Relaxed surfaces of CuSb2Rb3Na2 (R-3m)

Miller indices refer to the conventional cell with roughly a = 5.8 Å, c = 27.5 Å. A slab's termination, or an adsorbate's site, needn't be the most stable one. Unless it was free, the lattice is the bulk crystal's, which may come from another functional.

A (0001) slab (4 Cu, 8 Na, 12 Rb and 8 Sb atoms), relaxed in r2SCAN+rVV10 with the first 18 atoms held:
32
Lattice="5.7611 0 0 0 9.9785 0 0 0 33.9505" pbc="T T F"
Cu 2.881 1.663 12.463
Cu 0 6.652 12.463
Rb 0 3.326 13.2
Rb 2.881 8.315 13.2
Sb 2.881 1.663 14.95
Sb 0 6.652 14.95
Na 0 0 15.689
Na 2.881 4.989 15.689
Rb 0 3.326 16.975
Rb 2.881 8.315 16.975
Na 2.881 1.663 18.262
Na 0 6.652 18.262
Sb 0 0 19.001
Sb 2.881 4.989 19.001
Rb 0 3.326 20.75
Rb 2.881 8.315 20.75
Cu 0 0 21.488
Cu 2.881 4.989 21.488
Rb 0 0.027 8.056
Na 0 3.618 9.347
Na 2.881 8.115 9.594
Sb 2.881 1.573 9.945
Sb 0 6.772 9.979
Rb 2.881 4.957 11.435
Rb 0 0.028 11.818
Rb 2.881 1.635 22.133
Rb 0 6.685 22.515
Sb 0 0.09 24.005
Sb 2.881 4.869 23.972
Na 0 3.526 24.356
Na 2.881 8.023 24.604
Rb 2.881 1.636 25.894

A (10-11) slab (6 Cu, 12 Na, 18 Rb and 12 Sb atoms), relaxed in r2SCAN+rVV10 with the first 22 atoms held:
48
Lattice="9.6187 0 0 3.4506 10.9934 0 0 0 30.62" pbc="T T F"
Rb 10.077 2.875 12.173
Rb 11.802 8.372 12.173
Rb 6.535 3.987 12.857
Rb 8.26 9.484 12.857
Rb 2.993 5.099 13.541
Rb 4.718 10.596 13.541
Na 7.166 0.77 14.259
Na 8.892 6.266 14.259
Sb 4.059 1.745 14.859
Sb 5.784 7.242 14.859
Cu 1.725 2.478 15.31
Cu 3.451 7.974 15.31
Sb 9.01 3.21 15.761
Sb 10.736 8.707 15.761
Na 5.903 4.185 16.361
Na 7.628 9.682 16.361
Rb 2.183 5.353 17.079
Rb 3.909 10.85 17.079
Rb 6.535 0.968 17.763
Rb 8.26 6.465 17.763
Rb 2.993 2.08 18.447
Rb 4.718 7.577 18.447
Rb 6.508 6.992 8.086
Rb 1.76 2.47 8.353
Rb 2.67 8.188 8.601
Na 6.981 3.532 9.573
Na 8.751 9.683 9.582
Sb 4.095 4.858 9.995
Sb 5.725 10.142 9.972
Cu 9.608 0.04 10.279
Cu 11.314 5.459 10.258
Sb 9.001 6.268 10.662
Sb 7.314 0.704 10.921
Na 4.216 1.712 11.195
Na 5.865 7.211 11.51
Na 10.655 8.738 19.11
Na 8.853 3.243 19.425
Sb 5.756 4.251 19.699
Sb 7.519 9.681 19.958
Cu 3.461 4.915 20.341
Cu 5.206 10.489 20.362
Sb 8.975 0.097 20.625
Sb 10.795 5.806 20.648
Na 6.088 1.423 21.047
Na 7.769 6.265 21.038
Rb 4.231 7.761 22.019
Rb 1.69 2.485 22.267
Rb 10.012 8.956 22.534

A (10-14) slab (3 Cu, 6 Na, 9 Rb and 6 Sb atoms), relaxed in r2SCAN+rVV10:
24
Lattice="5.7611 0 0 0 11.212 0 0 0 27.4852" pbc="T T F"
Rb 0 8.426 7.222
Sb 2.881 10.301 8.502
Na 0 0.223 9.383
Rb 2.881 2.619 9.613
Cu 2.881 8.113 9.662
Na 0 4.841 10.599
Sb 2.881 6.124 11.168
Rb 0 8.537 11.373
Rb 2.881 10.717 12.073
Sb 0 2.015 12.268
Na 2.881 3.584 13.126
Cu 0 0 13.743
Rb 0 5.606 13.743
Na 2.881 7.628 14.359
Sb 0 9.197 15.218
Rb 2.881 0.495 15.413
Rb 0 2.675 16.113
Sb 2.881 5.088 16.317
Na 0 6.371 16.886
Cu 2.881 3.099 17.823
Rb 2.881 8.593 17.872
Na 0 10.989 18.102
Sb 2.881 0.911 18.983
Rb 0 2.786 20.263

A (10-17) slab (8 Cu, 16 Na, 24 Rb and 16 Sb atoms), relaxed in r2SCAN+rVV10 with the first 30 atoms held:
64
Lattice="11.5222 0 0 -2.8806 14.7304 0 0 0 28.1277" pbc="T T F"
Sb 0 9.41 12.098
Sb 5.761 9.41 12.098
Na 0 0.652 12.538
Na 5.761 0.652 12.538
Rb 2.881 7.024 12.462
Rb 8.642 7.024 12.462
Na 2.881 11.177 12.533
Na 8.642 11.177 12.533
Rb 0 13.28 12.535
Rb 5.761 13.28 12.535
Rb 0 4.805 12.609
Rb 5.761 4.805 12.609
Sb 2.881 2.419 12.973
Sb 8.642 2.419 12.973
Cu 0 7.886 14.064
Cu 5.761 7.886 14.064
Sb 2.881 13.353 15.155
Sb 8.642 13.353 15.155
Rb 0 10.967 15.519
Rb 5.761 10.967 15.519
Na 2.881 0.39 15.59
Na 8.642 0.39 15.59
Rb 0 2.493 15.592
Rb 5.761 2.493 15.592
Na 2.881 4.595 15.595
Na 8.642 4.595 15.595
Rb 2.881 8.749 15.666
Rb 8.642 8.749 15.666
Sb 0 6.362 16.03
Sb 5.761 6.362 16.03
Rb 5.768 4.253 7.419
Cu 7.682 13.019 7.948
Rb 0.008 3.324 8.748
Sb 2.895 5.571 9.13
Sb 8.637 5.577 9.132
Rb 2.886 9.361 9.325
Rb 8.628 9.377 9.331
Rb 3.238 1.002 9.416
Rb 8.338 0.974 9.455
Na 0.129 11.817 9.634
Na 0.006 6.902 9.674
Na 5.627 11.736 9.74
Na 5.759 6.913 9.88
Sb 2.896 13.16 9.971
Sb 8.765 13.314 10.023
Cu 2.898 3.939 10.997
Cu 8.629 3.967 11.015
Cu 2.863 11.833 17.13
Cu 8.655 11.806 17.113
Sb 8.518 2.458 18.104
Sb 2.865 2.613 18.156
Na 0.002 8.859 18.248
Na 0.135 4.036 18.388
Na 5.632 3.955 18.493
Na 5.755 8.87 18.454
Rb 5.404 0.04 18.712
Rb 0.303 0.068 18.673
Rb 2.875 6.412 18.802
Rb 8.655 6.395 18.796
Sb 2.867 10.201 18.998
Sb 8.646 10.195 18.996
Rb 5.753 12.449 19.379
Cu 9.601 2.753 20.18
Rb -0.007 11.519 20.709

A (10-11) slab (10 Cu, 20 Na, 30 Rb and 20 Sb atoms), relaxed in r2SCAN+rVV10 with the first 30 atoms held:
80
Lattice="9.6187 0 0 3.4506 10.9934 0 0 0 40.4333" pbc="T T F"
Sb 9.01 3.21 15.761
Sb 10.736 8.707 15.761
Na 5.903 4.185 16.361
Na 7.628 9.682 16.361
Rb 2.183 5.353 17.079
Rb 3.909 10.85 17.079
Rb 6.535 0.968 17.763
Rb 8.26 6.465 17.763
Rb 2.993 2.08 18.447
Rb 4.718 7.577 18.447
Na 8.892 3.247 19.166
Na 10.617 8.744 19.166
Sb 5.784 4.223 19.766
Sb 7.51 9.719 19.766
Cu 3.451 4.955 20.217
Cu 5.176 10.452 20.217
Sb 9.01 0.191 20.667
Sb 10.736 5.688 20.667
Na 5.903 1.166 21.268
Na 7.628 6.663 21.268
Rb 2.183 2.334 21.986
Rb 3.909 7.831 21.986
Rb 8.26 3.446 22.67
Rb 9.985 8.942 22.67
Rb 4.718 4.557 23.354
Rb 6.443 10.054 23.354
Na 8.892 0.228 24.072
Na 10.617 5.725 24.072
Sb 5.784 1.204 24.673
Sb 7.51 6.7 24.673
Rb 6.519 6.988 8.085
Rb 1.886 2.427 8.281
Rb 2.684 8.206 8.565
Na 6.971 3.527 9.609
Na 8.757 9.629 9.659
Sb 4.095 4.866 9.994
Sb 5.728 10.14 9.967
Cu 11.312 5.473 10.217
Cu 9.606 0.034 10.262
Sb 9.001 6.272 10.669
Sb 7.321 0.688 10.951
Na 4.241 1.697 11.211
Na 5.885 7.207 11.519
Rb 10.116 2.898 12.023
Rb 11.838 8.327 12.147
Rb 6.521 3.982 12.941
Rb 8.234 9.502 12.962
Rb 2.976 5.079 13.519
Rb 4.666 10.636 13.503
Na 7.179 0.769 14.278
Na 8.891 6.264 14.262
Sb 4.051 1.745 14.854
Sb 5.782 7.243 14.881
Cu 1.719 2.479 15.292
Cu 3.447 7.975 15.302
Cu 3.454 1.935 25.131
Cu 5.182 7.431 25.141
Sb 1.119 2.667 25.552
Sb 2.85 8.165 25.579
Na 7.628 3.646 26.171
Na 9.341 9.141 26.155
Rb 3.926 4.831 26.914
Rb 5.686 10.268 26.93
Rb 8.286 0.408 27.472
Rb 9.999 5.929 27.493
Rb 4.682 1.584 28.286
Rb 6.404 7.012 28.411
Na 1.016 2.703 28.914
Na 2.66 8.214 29.222
Sb 9.199 9.222 29.483
Sb 7.519 3.638 29.765
Cu 5.208 4.437 30.216
Cu 6.914 9.876 30.172
Sb 2.806 5.044 30.439
Sb 4.624 10.764 30.466
Na 7.763 0.281 30.774
Na 9.549 6.383 30.825
Rb 4.217 1.704 31.868
Rb 5.015 7.484 32.153
Rb 10.001 2.922 32.348
